Relaxed surfaces of Mg2Cu (P6222)

Miller indices refer to the conventional cell with roughly a = 5.2 Å, c = 13.7 Å. A slab's termination, or an adsorbate's site, needn't be the most stable one. Unless it was free, the lattice is the bulk crystal's, which may come from another functional.

A (0001) slab (6 Cu and 12 Mg atoms), relaxed in RPBE with the first 10 atoms held:
18
Lattice="5.3452 0 0 -2.6726 4.629 0 0 0 26.5243" pbc="T T F"
Mg -1.336 2.315 5.922
Cu 0 0 6.607
Cu 1.336 2.315 6.646
Mg 2.673 0 7.345
Mg 0.007 1.537 8.926
Mg 2.666 3.092 8.926
Mg 2.673 0 10.495
Cu 0 0 11.237
Cu -1.336 2.315 11.237
Mg 1.336 2.315 11.98
Mg 4.013 0.773 13.542
Mg -1.341 3.856 13.542
Mg 1.336 2.315 15.096
Cu 0 0 15.848
Cu 2.673 0 15.82
Mg -1.336 2.315 16.859
Mg 1.332 0.802 18.066
Mg 1.341 3.827 18.066

A (0001) slab (6 Cu and 12 Mg atoms), relaxed in RPBE with the first 9 atoms held:
18
Lattice="5.3452 0 0 -2.6726 4.629 0 0 0 26.5243" pbc="T T F"
Mg 1.332 0.802 5.967
Mg 1.341 3.827 5.967
Mg -1.336 2.315 7.173
Cu 0 0 8.186
Cu 2.673 0 8.213
Mg 1.336 2.315 8.934
Mg 4.01 0.771 10.495
Mg -1.337 3.858 10.495
Mg 1.336 2.315 12.045
Cu 0 0 12.816
Cu -1.336 2.315 12.803
Mg 2.673 0 13.606
Mg 0.006 1.537 15.128
Mg 2.667 3.092 15.128
Mg 2.673 0 16.731
Cu 1.336 2.315 17.413
Cu 0 0 17.453
Mg -1.336 2.315 18.141

A (0001) slab with H added as an adsorbate (18 Cu, 1 H and 36 Mg atoms), relaxed in RPBE with the first 30 atoms held:
55
Lattice="0 9.2581 0 -8.0177 4.629 0 0 0 26.5243" pbc="T T F"
Mg -1.336 2.315 5.922
Mg -4.009 6.944 5.922
Mg -6.681 11.573 5.922
Cu 0 0 6.607
Cu -4.009 2.315 6.646
Cu -2.673 4.629 6.607
Cu -6.681 6.944 6.646
Cu -1.336 6.944 6.646
Cu -5.345 9.258 6.607
Mg -5.345 4.629 7.345
Mg 0 4.629 7.345
Mg -2.673 9.258 7.345
Mg -2.679 3.092 8.926
Mg -8.011 6.166 8.926
Mg -2.666 6.166 8.926
Mg -5.352 7.721 8.926
Mg -0.007 7.721 8.926
Mg -5.339 10.795 8.926
Mg -5.345 4.629 10.495
Mg 0 4.629 10.495
Mg -2.673 9.258 10.495
Cu 0 0 11.237
Cu -1.336 2.315 11.237
Cu -2.673 4.629 11.237
Cu -4.009 6.944 11.237
Cu -5.345 9.258 11.237
Cu -6.681 11.573 11.237
Mg -4.009 2.315 11.98
Mg -6.681 6.944 11.98
Mg -1.336 6.944 11.98
Mg -1.333 0.771 13.512
Mg -6.686 3.864 13.536
Mg -1.319 3.858 13.511
Mg -4.026 5.4 13.511
Mg -4.013 8.487 13.512
Mg -6.677 10.023 13.536
Mg -6.681 6.944 15.073
Mg -1.291 6.947 15.055
Mg -4.054 11.569 15.055
Cu -2.673 4.629 15.781
Cu -5.351 4.652 15.834
Cu -8.012 9.235 15.834
Cu -2.673 9.258 15.763
Cu -8.015 4.651 15.856
Cu -5.348 9.236 15.856
Mg -1.378 2.313 16.678
Mg -3.967 6.945 16.678
Mg -6.681 11.573 16.824
Mg -3.985 3.811 18.008
Mg -1.36 5.447 18.008
Mg -1.357 8.447 18.017
Mg -3.988 10.069 18.017
Mg -6.686 5.439 18.055
Mg -6.677 8.448 18.055
H -6.681 6.944 19.193

A (0001) slab with H added as an adsorbate (18 Cu, 1 H and 36 Mg atoms), relaxed in RPBE with the first 27 atoms held:
55
Lattice="0 9.2581 0 -8.0177 4.629 0 0 0 26.5243" pbc="T T F"
Mg -4.005 3.827 5.967
Mg -6.686 5.431 5.967
Mg -1.341 5.431 5.967
Mg -6.677 8.456 5.967
Mg -1.332 8.456 5.967
Mg -4.013 10.06 5.967
Mg -1.336 2.315 7.173
Mg -4.009 6.944 7.173
Mg -6.681 11.573 7.173
Cu 0 0 8.186
Cu -5.345 4.629 8.213
Cu -2.673 4.629 8.186
Cu 0 4.629 8.213
Cu -5.345 9.258 8.186
Cu -2.673 9.258 8.213
Mg -4.009 2.315 8.934
Mg -6.681 6.944 8.934
Mg -1.336 6.944 8.934
Mg -1.335 0.771 10.495
Mg -6.682 3.858 10.495
Mg -1.337 3.858 10.495
Mg -4.008 5.4 10.495
Mg -4.01 8.487 10.495
Mg -6.68 10.029 10.495
Mg -4.009 2.315 12.045
Mg -6.681 6.944 12.045
Mg -1.336 6.944 12.045
Cu 0 0 12.787
Cu -1.334 2.314 12.779
Cu -2.665 4.632 12.784
Cu -4.01 6.94 12.788
Cu -5.346 9.253 12.795
Cu -6.679 11.584 12.788
Mg -5.339 4.63 13.518
Mg -8.013 9.266 13.523
Mg -2.671 9.257 13.53
Mg -2.652 3.108 15.083
Mg -7.993 6.182 15.072
Mg -2.622 6.187 15.074
Mg -5.332 7.721 15.113
Mg -5.316 10.798 15.078
Mg -7.979 12.393 15.12
Mg -5.294 4.634 16.641
Mg -7.99 9.284 16.65
Mg -2.643 9.277 16.652
Cu -3.985 2.32 17.348
Cu -2.634 4.661 17.375
Cu -6.657 6.959 17.413
Cu -1.298 6.979 17.36
Cu -5.317 9.268 17.391
Cu -7.984 4.661 17.463
Mg -1.355 2.363 18.065
Mg -3.958 6.965 18.062
Mg -6.644 11.579 18.067
H -7.608 6.009 18.49

A (0001) slab with H added as an adsorbate (18 Cu, 1 H and 36 Mg atoms), relaxed in RPBE with the first 27 atoms held:
55
Lattice="0 9.2581 0 -8.0177 4.629 0 0 0 26.5243" pbc="T T F"
Mg -4.005 3.827 5.967
Mg -6.686 5.431 5.967
Mg -1.341 5.431 5.967
Mg -6.677 8.456 5.967
Mg -1.332 8.456 5.967
Mg -4.013 10.06 5.967
Mg -1.336 2.315 7.173
Mg -4.009 6.944 7.173
Mg -6.681 11.573 7.173
Cu 0 0 8.186
Cu -5.345 4.629 8.213
Cu -2.673 4.629 8.186
Cu 0 4.629 8.213
Cu -5.345 9.258 8.186
Cu -2.673 9.258 8.213
Mg -4.009 2.315 8.934
Mg -6.681 6.944 8.934
Mg -1.336 6.944 8.934
Mg -1.335 0.771 10.495
Mg -6.682 3.858 10.495
Mg -1.337 3.858 10.495
Mg -4.008 5.4 10.495
Mg -4.01 8.487 10.495
Mg -6.68 10.029 10.495
Mg -4.009 2.315 12.045
Mg -6.681 6.944 12.045
Mg -1.336 6.944 12.045
Cu -1.333 2.311 12.794
Cu -2.673 4.629 12.786
Cu -4.012 6.947 12.794
Cu -5.341 9.257 12.797
Cu -0.004 9.259 12.797
Cu -6.681 11.573 12.772
Mg -5.345 4.625 13.493
Mg 0 4.633 13.493
Mg -2.673 9.258 13.56
Mg -2.668 3.095 15.085
Mg -7.997 6.164 15.093
Mg -2.678 6.163 15.085
Mg -5.366 7.723 15.093
Mg -0.021 7.698 15.065
Mg -5.324 10.818 15.065
Mg -5.344 4.612 16.612
Mg -0.001 4.646 16.612
Mg -2.673 9.258 16.712
Cu -0.022 9.2 17.34
Cu -5.323 9.317 17.34
Cu -3.984 2.334 17.368
Cu -2.673 4.629 17.385
Cu -6.681 6.944 17.362
Cu -1.361 6.924 17.368
Mg -1.265 2.328 18.087
Mg -4.08 6.93 18.087
Mg -6.681 11.573 18.055
H -6.681 6.944 18.929

A (11-22) slab (24 Cu and 48 Mg atoms), relaxed in RPBE:
72
Lattice="9.2581 0 0 0 14.7562 0 0 0 23.7464" pbc="T T F"
Mg 2.311 7.621 7.288
Cu 4.731 11.641 7.552
Mg 5.317 8.997 7.697
Mg 8.569 9.012 7.727
Mg 9.128 12.338 7.678
Cu 6.858 1.702 7.929
Mg 2.428 2.308 8.027
Mg 3.049 13.764 8.012
Mg 6.252 13.807 8.024
Cu 0.094 6.439 8.276
Cu 4.504 6.463 8.323
Mg 2.332 10.555 8.268
Mg 8.578 3.761 8.4
Mg 5.331 3.834 8.456
Mg 9.24 0.498 8.6
Cu 6.954 11.07 8.551
Cu 4.627 1.115 8.908
Mg 2.298 5.152 9.123
Mg 6.938 6.572 9.424
Cu 0.016 10.652 9.822
Cu 2.303 0.658 10.165
Mg 4.643 11.357 10.166
Mg 0.776 8.07 10.283
Mg 3.865 8.117 10.295
Mg 6.953 1.355 10.512
Cu 4.626 5.443 10.647
Cu 9.228 5.425 10.63
Mg 1.552 12.822 10.583
Mg 7.68 12.798 10.614
Mg 6.954 9.435 10.797
Mg 0.768 2.82 11.004
Mg 3.881 2.812 11.004
Cu 2.299 10.228 11.053
Mg 4.618 14.258 11.15
Cu 0.02 0.194 11.382
Mg 6.926 4.277 11.578
Mg 2.297 5.639 12.169
Cu 4.649 9.721 12.365
Mg 9.247 10.414 12.597
Mg 5.397 7.096 12.743
Mg 8.51 7.104 12.742
Cu 6.928 14.444 12.693
Mg 2.325 0.481 12.95
Cu 4.599 4.491 13.116
Cu 9.255 4.472 13.099
Mg 3.051 11.874 13.133
Mg 2.323 8.561 13.235
Mg 6.181 11.85 13.163
Mg 5.405 1.845 13.464
Mg 8.494 1.799 13.452
Cu 6.932 9.258 13.582
Mg 0.014 13.315 13.58
Cu 4.645 14.02 13.925
Mg 2.309 3.344 14.322
Mg 6.927 4.764 14.623
Cu 9.256 8.801 14.839
Mg 4.611 9.418 15.146
Cu 2.325 13.602 15.195
Mg 0.702 6.082 15.291
Mg 3.949 6.155 15.347
Cu 9.133 3.453 15.423
Cu 4.723 3.477 15.47
Mg 6.961 14.117 15.479
Mg 7.057 7.608 15.719
Mg 1.623 10.865 15.722
Mg 7.678 10.908 15.734
Cu 2.229 8.214 15.817
Mg 0.688 0.919 16.049
Mg 3.94 0.904 16.02
Mg 4.499 12.334 16.068
Cu 0.102 13.031 16.195
Mg 6.94 2.295 16.458

A (11-22) slab with H added as an adsorbate (24 Cu, 1 H and 48 Mg atoms), relaxed in RPBE with the first 36 atoms held:
73
Lattice="9.2581 0 0 0 14.7562 0 0 0 23.7464" pbc="T T F"
Mg 2.311 7.621 6.038
Cu 4.731 11.641 6.302
Mg 5.317 8.997 6.447
Mg 9.128 12.338 6.428
Mg 8.569 9.012 6.477
Cu 6.858 1.702 6.679
Mg 2.428 2.308 6.777
Mg 3.049 13.764 6.762
Mg 6.252 13.807 6.774
Cu 0.094 6.439 7.026
Mg 2.332 10.555 7.018
Mg 8.578 3.761 7.15
Cu 4.504 6.463 7.073
Mg 5.331 3.834 7.206
Cu 6.954 11.07 7.301
Mg 9.24 0.498 7.35
Cu 4.627 1.115 7.658
Mg 2.298 5.152 7.873
Mg 6.938 6.572 8.174
Cu 0.016 10.652 8.572
Cu 2.303 0.658 8.915
Mg 4.643 11.357 8.916
Mg 0.776 8.07 9.033
Mg 3.865 8.117 9.045
Mg 6.953 1.355 9.262
Mg 1.552 12.822 9.333
Cu 4.626 5.443 9.397
Cu 9.228 5.425 9.38
Mg 7.68 12.798 9.364
Mg 6.954 9.435 9.547
Mg 0.768 2.82 9.754
Mg 3.881 2.812 9.754
Cu 2.299 10.228 9.803
Mg 4.618 14.258 9.9
Cu 0.02 0.194 10.132
Mg 6.926 4.277 10.328
Mg 2.292 5.647 10.929
Cu 4.651 9.732 11.105
Mg 9.238 10.419 11.334
Mg 5.374 7.102 11.501
Mg 8.508 7.093 11.492
Cu 6.934 14.444 11.453
Mg 2.328 0.473 11.699
Cu 4.585 4.49 11.887
Cu 9.257 4.47 11.875
Mg 6.183 11.85 11.908
Mg 3.052 11.885 11.877
Mg 2.323 8.556 11.983
Mg 5.41 1.848 12.208
Mg 8.491 1.801 12.195
Cu 6.933 9.258 12.314
Mg 0.019 13.311 12.332
Cu 4.657 14.021 12.678
Mg 2.299 3.32 13.075
Mg 6.923 4.744 13.393
Cu 9.239 8.786 13.558
Mg 4.593 9.409 13.88
Cu 2.329 13.576 13.941
Mg 0.625 6.052 14.095
Mg 3.979 6.123 14.101
Cu 9.124 3.423 14.176
Cu 4.716 3.454 14.221
Mg 6.978 14.111 14.233
Mg 7.036 7.622 14.465
Mg 1.647 10.798 14.481
Mg 7.688 10.886 14.475
Cu 2.198 8.129 14.584
Mg 0.679 0.892 14.796
Mg 3.945 0.893 14.777
Mg 4.504 12.336 14.828
Cu 0.119 12.99 14.943
Mg 6.929 2.292 15.229
H 2.312 6.585 15.177

A (11-22) slab with H added as an adsorbate (24 Cu, 1 H and 48 Mg atoms), relaxed in RPBE with the first 36 atoms held:
73
Lattice="9.2581 0 0 0 14.7562 0 0 0 23.7464" pbc="T T F"
Mg 2.311 7.621 6.038
Cu 4.731 11.641 6.302
Mg 5.317 8.997 6.447
Mg 9.128 12.338 6.428
Mg 8.569 9.012 6.477
Cu 6.858 1.702 6.679
Mg 2.428 2.308 6.777
Mg 3.049 13.764 6.762
Mg 6.252 13.807 6.774
Cu 0.094 6.439 7.026
Mg 2.332 10.555 7.018
Mg 8.578 3.761 7.15
Cu 4.504 6.463 7.073
Mg 5.331 3.834 7.206
Cu 6.954 11.07 7.301
Mg 9.24 0.498 7.35
Cu 4.627 1.115 7.658
Mg 2.298 5.152 7.873
Mg 6.938 6.572 8.174
Cu 0.016 10.652 8.572
Cu 2.303 0.658 8.915
Mg 4.643 11.357 8.916
Mg 0.776 8.07 9.033
Mg 3.865 8.117 9.045
Mg 6.953 1.355 9.262
Mg 1.552 12.822 9.333
Cu 4.626 5.443 9.397
Cu 9.228 5.425 9.38
Mg 7.68 12.798 9.364
Mg 6.954 9.435 9.547
Mg 0.768 2.82 9.754
Mg 3.881 2.812 9.754
Cu 2.299 10.228 9.803
Mg 4.618 14.258 9.9
Cu 0.02 0.194 10.132
Mg 6.926 4.277 10.328
Mg 2.293 5.632 10.918
Cu 4.654 9.725 11.136
Mg 9.251 10.424 11.367
Cu 6.926 14.452 11.439
Mg 5.381 7.098 11.5
Mg 8.504 7.08 11.474
Mg 2.327 0.494 11.686
Cu 4.595 4.484 11.875
Cu 9.251 4.459 11.853
Mg 3.045 11.869 11.901
Mg 6.189 11.857 11.929
Mg 2.333 8.542 11.975
Mg 8.482 1.815 12.185
Mg 5.411 1.854 12.212
Cu 6.943 9.25 12.344
Mg 0.013 13.33 12.349
Cu 4.638 14.028 12.667
Mg 2.298 3.335 13.095
Mg 6.927 4.741 13.375
Cu 0.008 8.746 13.544
Mg 4.603 9.403 13.924
Cu 2.326 13.609 13.919
Mg 0.692 6.045 14.045
Mg 3.942 6.133 14.105
Cu 9.121 3.422 14.18
Cu 4.718 3.478 14.227
Mg 6.967 14.15 14.21
Mg 7.066 7.59 14.475
Cu 2.223 8.185 14.549
Mg 1.641 10.834 14.521
Mg 7.668 10.871 14.491
Mg 0.646 0.867 14.784
Mg 3.941 0.91 14.776
Mg 4.499 12.354 14.823
Cu 0.125 12.969 14.994
Mg 6.921 2.311 15.243
H 9.222 11.469 15.651

A (11-22) slab with H added as an adsorbate (24 Cu, 1 H and 48 Mg atoms), relaxed in RPBE with the first 36 atoms held:
73
Lattice="9.2581 0 0 0 14.7562 0 0 0 23.7464" pbc="T T F"
Mg 2.311 7.621 6.038
Cu 4.731 11.641 6.302
Mg 5.317 8.997 6.447
Mg 9.128 12.338 6.428
Mg 8.569 9.012 6.477
Cu 6.858 1.702 6.679
Mg 2.428 2.308 6.777
Mg 3.049 13.764 6.762
Mg 6.252 13.807 6.774
Cu 0.094 6.439 7.026
Mg 2.332 10.555 7.018
Mg 8.578 3.761 7.15
Cu 4.504 6.463 7.073
Mg 5.331 3.834 7.206
Cu 6.954 11.07 7.301
Mg 9.24 0.498 7.35
Cu 4.627 1.115 7.658
Mg 2.298 5.152 7.873
Mg 6.938 6.572 8.174
Cu 0.016 10.652 8.572
Cu 2.303 0.658 8.915
Mg 4.643 11.357 8.916
Mg 0.776 8.07 9.033
Mg 3.865 8.117 9.045
Mg 6.953 1.355 9.262
Mg 1.552 12.822 9.333
Cu 4.626 5.443 9.397
Cu 9.228 5.425 9.38
Mg 7.68 12.798 9.364
Mg 6.954 9.435 9.547
Mg 0.768 2.82 9.754
Mg 3.881 2.812 9.754
Cu 2.299 10.228 9.803
Mg 4.618 14.258 9.9
Cu 0.02 0.194 10.132
Mg 6.926 4.277 10.328
Mg 2.287 5.641 10.91
Cu 4.652 9.723 11.124
Mg 9.246 10.412 11.348
Cu 6.931 14.442 11.437
Mg 5.4 7.103 11.486
Mg 8.522 7.101 11.489
Mg 2.327 0.49 11.691
Cu 9.253 4.449 11.914
Cu 4.599 4.497 11.861
Mg 3.054 11.89 11.886
Mg 6.186 11.857 11.913
Mg 2.329 8.558 11.986
Mg 8.497 1.8 12.199
Mg 5.422 1.866 12.211
Cu 6.937 9.258 12.329
Mg 0.02 13.319 12.335
Cu 4.654 14.033 12.67
Mg 2.33 3.359 13.071
Mg 6.926 4.782 13.363
Cu 0.009 8.804 13.593
Mg 4.612 9.433 13.901
Cu 2.337 13.637 13.954
Mg 0.71 6.098 14.05
Mg 3.959 6.165 14.104
Cu 4.738 3.503 14.229
Cu 9.15 3.47 14.218
Mg 6.973 14.174 14.226
Mg 7.065 7.638 14.489
Mg 1.627 10.888 14.485
Mg 7.704 10.925 14.483
Cu 2.238 8.233 14.572
Mg 3.982 0.926 14.791
Mg 0.721 0.954 14.81
Mg 4.514 12.367 14.825
Cu 0.11 13.074 14.96
Mg 6.94 2.329 15.223
H 8.998 2.713 15.65

A (10-11) slab (12 Cu and 24 Mg atoms), relaxed in RPBE:
36
Lattice="5.3452 0 0 2.6726 14.5122 0 0 0 22.6208" pbc="T T F"
Mg 1.313 2.112 7.361
Mg 2.681 10.193 7.58
Mg 4.06 13.231 7.735
Cu 5.318 10.839 7.921
Mg 1.325 5.167 8.057
Mg 5.324 8.2 8.299
Cu 4.015 5.84 8.485
Mg 3.996 3.161 8.815
Cu 2.735 0.675 9.085
Cu 5.314 0.658 9.101
Mg 6.711 12.77 9.193
Mg 2.676 7.739 9.86
Cu 6.677 10.093 9.947
Mg 3.992 10.849 10.267
Mg 1.333 2.635 10.495
Cu 2.66 5.051 10.5
Mg 5.359 5.785 10.772
Mg 4.019 13.799 11.083
Mg 4.018 0.628 11.539
Mg 5.358 8.645 11.851
Cu 2.66 9.377 12.12
Mg 6.674 11.792 12.127
Mg 3.992 3.579 12.354
Cu 1.33 4.335 12.673
Mg 2.671 6.689 12.761
Mg 1.364 1.657 13.427
Cu 2.733 13.751 13.537
Cu 5.312 13.771 13.521
Mg 3.994 11.267 13.806
Cu 4.009 8.588 14.137
Mg 5.322 6.228 14.321
Mg 6.67 9.259 14.565
Cu 5.316 3.589 14.699
Mg 4.058 1.198 14.882
Mg 2.68 4.239 15.038
Mg 6.652 12.314 15.259

A (10-11) slab with H added as an adsorbate (24 Cu, 1 H and 48 Mg atoms), relaxed in RPBE with the first 36 atoms held:
73
Lattice="10.6903 0 0 2.6726 14.5122 0 0 0 22.6208" pbc="T T F"
Mg 1.313 2.112 6.111
Mg 6.659 2.112 6.111
Mg 2.681 10.193 6.33
Mg 8.026 10.193 6.33
Mg 4.06 13.231 6.485
Mg 9.405 13.231 6.485
Cu 5.318 10.839 6.671
Cu 10.663 10.839 6.671
Mg 1.325 5.167 6.807
Mg 6.67 5.167 6.807
Mg 5.324 8.2 7.049
Mg 10.669 8.2 7.049
Cu 4.015 5.84 7.235
Cu 9.36 5.84 7.235
Mg 3.996 3.161 7.565
Mg 9.341 3.161 7.565
Cu 2.735 0.675 7.835
Cu 8.08 0.675 7.835
Cu 5.314 0.658 7.851
Cu 10.659 0.658 7.851
Mg 6.711 12.77 7.943
Mg 12.056 12.77 7.943
Mg 2.676 7.739 8.61
Mg 8.022 7.739 8.61
Cu 6.677 10.093 8.697
Cu 12.022 10.093 8.697
Mg 3.992 10.849 9.017
Mg 9.338 10.849 9.017
Mg 1.333 2.635 9.245
Mg 6.678 2.635 9.245
Cu 2.66 5.051 9.25
Cu 8.005 5.051 9.25
Mg 5.359 5.785 9.522
Mg 10.704 5.785 9.522
Mg 4.019 13.799 9.833
Mg 9.364 13.799 9.833
Mg 4.021 0.62 10.294
Mg 9.368 0.644 10.281
Mg 10.695 8.646 10.574
Mg 5.376 8.673 10.635
Cu 2.654 9.371 10.845
Mg 12.037 11.812 10.844
Cu 7.993 9.399 10.914
Mg 6.673 11.795 10.884
Mg 3.996 3.583 11.097
Mg 9.34 3.589 11.1
Cu 1.333 4.331 11.419
Cu 6.675 4.339 11.423
Mg 2.68 6.687 11.509
Mg 8.014 6.699 11.517
Mg 1.373 1.653 12.192
Mg 6.703 1.659 12.189
Cu 5.318 13.749 12.293
Cu 8.082 13.739 12.297
Cu 2.732 13.767 12.283
Cu 10.666 13.786 12.264
Mg 9.395 11.281 12.443
Mg 3.979 11.28 12.454
Cu 4.007 8.606 12.876
Cu 9.378 8.596 12.868
Mg 5.321 6.246 13.081
Mg 10.671 6.228 13.064
Mg 12.021 9.252 13.29
Cu 5.314 3.599 13.449
Cu 10.662 3.595 13.448
Mg 6.667 9.303 13.417
Mg 4.06 1.191 13.649
Mg 9.4 1.207 13.637
Mg 2.677 4.228 13.79
Mg 8.024 4.239 13.792
Mg 6.675 12.325 14.042
Mg 12.002 12.311 13.989
H 6.823 10.648 14.829

A (10-11) slab with H added as an adsorbate (24 Cu, 1 H and 48 Mg atoms), relaxed in RPBE with the first 36 atoms held:
73
Lattice="10.6903 0 0 2.6726 14.5122 0 0 0 22.6208" pbc="T T F"
Mg 1.313 2.112 6.111
Mg 6.659 2.112 6.111
Mg 2.681 10.193 6.33
Mg 8.026 10.193 6.33
Mg 4.06 13.231 6.485
Mg 9.405 13.231 6.485
Cu 5.318 10.839 6.671
Cu 10.663 10.839 6.671
Mg 1.325 5.167 6.807
Mg 6.67 5.167 6.807
Mg 5.324 8.2 7.049
Mg 10.669 8.2 7.049
Cu 4.015 5.84 7.235
Cu 9.36 5.84 7.235
Mg 3.996 3.161 7.565
Mg 9.341 3.161 7.565
Cu 2.735 0.675 7.835
Cu 8.08 0.675 7.835
Cu 5.314 0.658 7.851
Cu 10.659 0.658 7.851
Mg 6.711 12.77 7.943
Mg 12.056 12.77 7.943
Mg 2.676 7.739 8.61
Mg 8.022 7.739 8.61
Cu 6.677 10.093 8.697
Cu 12.022 10.093 8.697
Mg 3.992 10.849 9.017
Mg 9.338 10.849 9.017
Mg 1.333 2.635 9.245
Mg 6.678 2.635 9.245
Cu 2.66 5.051 9.25
Cu 8.005 5.051 9.25
Mg 5.359 5.785 9.522
Mg 10.704 5.785 9.522
Mg 4.019 13.799 9.833
Mg 9.364 13.799 9.833
Mg 4.024 0.627 10.29
Mg 9.368 0.64 10.286
Mg 5.356 8.651 10.594
Mg 10.703 8.653 10.594
Cu 2.66 9.384 10.864
Cu 8.005 9.381 10.86
Mg 6.676 11.796 10.874
Mg 12.021 11.794 10.867
Mg 3.991 3.584 11.069
Mg 9.339 3.594 11.112
Cu 1.344 4.329 11.428
Cu 6.638 4.324 11.472
Mg 2.676 6.698 11.507
Mg 8.019 6.687 11.503
Mg 1.367 1.663 12.177
Mg 6.728 1.656 12.171
Cu 2.733 13.755 12.284
Cu 5.306 13.783 12.277
Cu 8.098 13.752 12.284
Cu 10.667 13.774 12.266
Mg 4.002 11.275 12.538
Mg 9.346 11.268 12.537
Cu 4.013 8.603 12.883
Cu 9.356 8.595 12.878
Mg 5.338 6.259 13.043
Mg 10.658 6.235 13.074
Mg 6.671 9.265 13.302
Mg 12.012 9.254 13.306
Cu 5.318 3.598 13.491
Cu 10.679 3.596 13.463
Mg 4.075 1.167 13.604
Mg 9.408 1.2 13.637
Mg 8.038 4.245 13.809
Mg 2.664 4.329 13.77
Mg 6.663 12.322 14.004
Mg 11.999 12.311 14
H 4.187 3.069 14.551

A (10-11) slab with H added as an adsorbate (24 Cu, 1 H and 48 Mg atoms), relaxed in RPBE with the first 36 atoms held:
73
Lattice="10.6903 0 0 2.6726 14.5122 0 0 0 22.6208" pbc="T T F"
Mg 1.313 2.112 6.111
Mg 6.659 2.112 6.111
Mg 2.681 10.193 6.33
Mg 8.026 10.193 6.33
Mg 4.06 13.231 6.485
Mg 9.405 13.231 6.485
Cu 5.318 10.839 6.671
Cu 10.663 10.839 6.671
Mg 1.325 5.167 6.807
Mg 6.67 5.167 6.807
Mg 5.324 8.2 7.049
Mg 10.669 8.2 7.049
Cu 4.015 5.84 7.235
Cu 9.36 5.84 7.235
Mg 3.996 3.161 7.565
Mg 9.341 3.161 7.565
Cu 2.735 0.675 7.835
Cu 8.08 0.675 7.835
Cu 5.314 0.658 7.851
Cu 10.659 0.658 7.851
Mg 6.711 12.77 7.943
Mg 12.056 12.77 7.943
Mg 2.676 7.739 8.61
Mg 8.022 7.739 8.61
Cu 6.677 10.093 8.697
Cu 12.022 10.093 8.697
Mg 3.992 10.849 9.017
Mg 9.338 10.849 9.017
Mg 1.333 2.635 9.245
Mg 6.678 2.635 9.245
Cu 2.66 5.051 9.25
Cu 8.005 5.051 9.25
Mg 5.359 5.785 9.522
Mg 10.704 5.785 9.522
Mg 4.019 13.799 9.833
Mg 9.364 13.799 9.833
Mg 4.016 0.658 10.287
Mg 9.367 0.679 10.278
Mg 5.357 8.649 10.59
Mg 10.701 8.654 10.59
Cu 2.654 9.391 10.858
Cu 8.007 9.379 10.869
Mg 6.673 11.801 10.866
Mg 12.019 11.812 10.87
Mg 3.968 3.614 11.144
Mg 9.377 3.617 11.204
Cu 1.338 4.35 11.376
Cu 6.667 4.34 11.424
Mg 2.664 6.698 11.515
Mg 8.037 6.686 11.527
Mg 1.324 1.716 12.194
Mg 6.679 1.68 12.197
Cu 2.719 13.791 12.28
Cu 5.291 13.805 12.263
Cu 8.07 13.776 12.285
Cu 10.656 13.813 12.267
Mg 3.986 11.294 12.523
Mg 9.34 11.288 12.531
Cu 4.008 8.612 12.875
Cu 9.369 8.6 12.888
Mg 5.306 6.247 13.073
Mg 10.69 6.235 13.146
Mg 6.666 9.264 13.298
Mg 12.014 9.278 13.298
Cu 5.283 3.621 13.475
Mg 4.018 1.225 13.63
Mg 9.396 1.258 13.639
Cu 10.679 3.669 13.617
Mg 7.978 4.236 13.816
Mg 2.626 4.267 13.856
Mg 6.634 12.334 13.988
Mg 11.991 12.358 14.003
H 11.468 4.722 14.644
